Relaxed crystal structures

Ac4N3 (R-3m), relaxed in r2SCAN:
{"group": "R-3m", "cell": {"a": 3.894, "c": 39.878}, "sites": [["Ac", "6c", 0, 0, 0.1164], ["Ac", "6c", 0, 0, 0.3718], ["N", "3a", 0, 0, 0], ["N", "6c", 0, 0, 0.2478]]}

Dy4P3 (R-3m), relaxed in r2SCAN:
{"group": "R-3m", "cell": {"a": 3.983, "c": 38.027}, "sites": [["Dy", "6c", 0, 0, 0.1249], ["Dy", "6c", 0, 0, 0.3748], ["P", "3a", 0, 0, 0], ["P", "6c", 0, 0, 0.2469]]}

Pr4N3 (R-3m), relaxed in r2SCAN:
{"group": "R-3m", "cell": {"a": 3.692, "c": 37.33}, "sites": [["Pr", "6c", 0, 0, 0.1168], ["Pr", "6c", 0, 0, 0.3719], ["N", "3a", 0, 0, 0], ["N", "6c", 0, 0, 0.2492]]}

Pr4N3 (R-3m), relaxed in PBEsol:
{"group": "R-3m", "cell": {"a": 3.659, "c": 36.858}, "sites": [["Pr", "6c", 0, 0, 0.1173], ["Pr", "6c", 0, 0, 0.3722], ["N", "3a", 0, 0, 0], ["N", "6c", 0, 0, 0.2489]]}

Y4P3 (R-3m), relaxed in r2SCAN:
{"group": "R-3m", "cell": {"a": 3.999, "c": 38.176}, "sites": [["Y", "6c", 0, 0, 0.1248], ["Y", "6c", 0, 0, 0.3748], ["P", "3a", 0, 0, 0], ["P", "6c", 0, 0, 0.247]]}
